Relaxed surfaces of Cs2Te2S (P21)

Miller indices refer to the conventional cell with roughly a = 7.2 Å, b = 8.3 Å, c = 7.2 Å, beta = 109.5°. A slab's termination, or an adsorbate's site, needn't be the most stable one. Unless it was free, the lattice is the bulk crystal's, which may come from another functional.

A (010) slab (8 Cs, 4 S and 8 Te atoms), relaxed in r2SCAN+rVV10 with the first 8 atoms held:
20
Lattice="7.1208 0 0 -2.4629 6.773 0 0 0 31.8601" pbc="T T F"
Cs -1.676 5.883 12.756
S -0.455 2.76 13.875
Te 1.854 6.293 13.998
Cs 3.089 2.96 15.296
Te -0.474 5.142 16.564
Cs 6.334 0.89 16.943
S 5.113 4.013 18.062
Te 2.804 0.48 18.185
Te -0.783 5.007 8.293
Cs 6.207 0.954 8.536
Te 2.702 0.43 9.594
S 4.968 3.922 9.93
Cs 1.539 3.785 11.051
Te 5.124 1.642 12.384
Cs 1.649 3.867 19.439
Te 5.187 1.524 20.784
Cs -1.598 5.824 21.151
S -0.343 2.702 22.155
Te 1.946 6.249 22.505
Cs 2.908 2.733 23.53

A (100) slab (8 Cs, 4 S and 8 Te atoms), relaxed in r2SCAN+rVV10:
20
Lattice="7.1208 0 0 0 8.3737 0 0 0 29.073" pbc="T T F"
Cs 2.033 3.322 8.285
S 5.489 4.059 8.316
Te 6.688 5.718 9.548
Cs 5.623 1.211 10.368
Te 2.029 0.055 10.485
Te 0.401 4.244 11.739
Cs 3.925 5.538 12.119
Te 2.706 1.72 12.625
S 4.241 0.269 13.837
Cs 0.7 7.241 14.032
Cs 6.153 3.054 15.041
S 2.612 4.455 15.236
Te 4.147 5.907 16.449
Cs 2.928 1.351 16.954
Te 6.451 0.057 17.334
Te 4.824 4.242 18.588
Cs 1.23 5.398 18.705
Te 0.165 1.532 19.525
Cs 4.82 7.509 20.788
S 1.364 8.246 20.757

A (011) slab (12 Cs, 6 S and 12 Te atoms), relaxed in r2SCAN+rVV10 with the first 10 atoms held:
30
Lattice="7.2069 0 0 2.4335 10.7192 0 0 0 30.9311" pbc="T T F"
Cs 5.879 4.872 13.418
S 2.024 5.797 14.053
Te 2.561 3.486 14.546
Te 5.281 10.589 14.96
Te 6.986 8.394 15.11
Cs 6.5 0.87 15.788
Te 4.266 3.823 16.72
Cs 3.668 7.599 16.711
Cs 7.821 4.851 17.513
S 7.523 8.423 17.473
Cs 7.842 9.652 8.119
S 4.179 9.754 9
Te 5.03 7.526 9.371
Te 5.397 3.973 9.586
Te 7.046 1.808 10.056
Cs 1.81 4.948 10.626
Cs 3.571 1.093 11.442
Te 6.802 8.004 11.437
Cs 3.096 8.93 12.332
S 7.407 1.814 12.433
Cs 3.483 0.699 18.666
S 6.947 1.616 19.331
Te 2.664 10.016 19.876
Te 4.592 4.272 20.187
Te 2.804 6.411 20.215
Cs 6.381 7.457 20.942
Cs 1.503 3.506 22.141
Te 4.217 10.365 22.163
Cs 5.393 0.977 22.503
S 5.36 4.365 22.472

A (10-1) slab (12 Cs, 6 S and 12 Te atoms), relaxed in r2SCAN+rVV10:
30
Lattice="8.2201 0 0 0 8.3737 0 0 0 32.246" pbc="T T F"
Cs 4.569 1.389 8.498
Cs 7.747 6.88 8.588
Te 2.084 4.147 8.987
S 6.323 4.011 9.724
Te 0.004 2.508 9.826
Te 4.257 6.624 10.637
Te 2.054 8.298 11.001
S 6.03 8.111 11.402
Cs 4.044 2.961 12.12
Cs 0.01 5.351 12.374
Cs 8.197 1.206 14.016
Cs 3.773 7.092 14.323
S 2.031 3.973 15.158
Te 6.014 4.106 15.205
Te 3.835 2.477 15.786
Te 0.05 6.664 16.46
Te 6.091 8.293 17.041
S 1.853 8.16 17.088
Cs 0.112 2.905 17.923
Cs 3.907 5.393 18.23
Cs 3.875 1.164 19.872
Cs 8.061 7.148 20.126
S 6.075 3.924 20.844
Te 1.831 4.111 21.245
Te 7.848 2.437 21.608
Te 3.881 6.695 22.419
S 5.782 8.197 22.522
Te 1.801 8.334 23.259
Cs 4.358 2.693 23.658
Cs 7.536 5.576 23.748

A (11-1) slab (12 Cs, 6 S and 12 Te atoms), relaxed in r2SCAN+rVV10 with the first 10 atoms held:
30
Lattice="8.2201 0 0 -4.035 10.2246 0 0 0 30.0853" pbc="T T F"
Cs 4.189 7.357 12.995
Te 4.252 3.567 13.315
Cs -0.154 1.557 13.976
S 6.052 4.436 14.686
Te 2.051 4.594 14.675
Te -0.217 7.422 15.11
S -2.017 9.007 15.459
Te 1.984 9.051 15.611
Cs 3.747 1.746 16.576
Cs 4.323 6.498 17.09
Cs 4.595 0.382 8.409
Te 0.41 6.966 8.602
Cs 4.04 4.959 9.383
Te -1.988 7.946 9.535
S 1.993 7.743 10.23
Te -0.232 0.616 10.306
Te 1.978 2.246 10.586
S 6.168 2.093 10.934
Cs -0.289 5.105 11.759
Cs 0.011 9.874 12.368
Cs -0.215 3.967 17.71
Te 8.102 0.187 18.167
Cs -0.244 8.454 18.731
S 1.787 1.052 19.376
Te 6.023 1.159 19.753
S 2.043 5.713 19.843
Te 3.886 4.118 19.889
Te -2.134 5.661 20.611
Cs 3.678 8.36 21.292
Cs 0.528 3.212 21.676

A (110) slab (12 Cs, 6 S and 12 Te atoms), relaxed in r2SCAN+rVV10 with the first 13 atoms held:
30
Lattice="7.1208 0 0 -2.4629 10.77 0 0 0 31.5032" pbc="T T F"
Te 4.999 5.628 12.67
Cs -1.837 9.434 12.781
Cs 2.982 2.477 13.456
Te 6.512 1.769 14.556
Te 0.206 4.358 15.178
S 0.187 7.946 15.339
Te 1.721 9.821 15.275
Cs 3.764 6.715 16.077
S 1.74 3.903 16.998
Cs 1.408 0.342 17.473
Te 2.536 9.888 17.936
Cs 5.284 2.923 18.047
Cs 0.519 6.737 18.722
Cs 2.842 8.851 8.389
Te -0.713 8.422 9.215
Te 2.685 0.182 9.937
Te 4.131 5.449 10.054
S 2.622 3.597 10.182
Cs 6.289 2.502 10.693
S 1.805 10.394 11.667
Cs 1.354 6.81 12.138
Te 4.062 6.027 19.801
Te 4.889 8.575 20.538
S 0.203 1.512 20.571
Te 1.775 3.348 20.607
Cs 3.478 0.125 21.438
S -0.771 7.974 22.371
Cs 5.991 4.286 22.625
Cs 2.616 7.113 23.111
Te 2.44 3.318 23.318

A (101) slab (12 Cs, 6 S and 12 Te atoms), relaxed in r2SCAN+rVV10:
30
Lattice="8.3737 0 0 0 11.7355 0 0 0 28.6201" pbc="T T F"
Te 8.041 9.21 8.222
S 4.14 2.488 8.319
Cs 7.046 0.982 9.644
Te 2.575 2.638 10.092
Cs 2.892 10.582 10.081
Cs 5.298 5.162 10.204
Cs 1.276 6.706 10.556
Te 6.724 9.038 10.613
Te 4.149 1.827 12.231
Te 8.204 3.7 12.232
S 8.351 9.748 12.259
S 3.938 7.843 12.413
Cs 7 6.895 14.095
Te 2.338 8.306 14.216
Cs 5.369 10.68 14.254
Cs 1.182 0.74 14.366
Te 6.525 3.114 14.404
Cs 2.813 4.525 14.525
S 8.125 3.577 16.208
S 4.164 1.672 16.361
Te 4.017 7.72 16.388
Te 8.335 9.593 16.389
Te 2.537 2.382 18.007
Cs 5.462 4.714 18.064
Cs 1.111 6.258 18.416
Cs 7.079 0.838 18.539
Te 6.762 8.782 18.528
Cs 2.86 10.438 18.976
S 8.326 8.932 20.301
Te 3.854 2.21 20.398
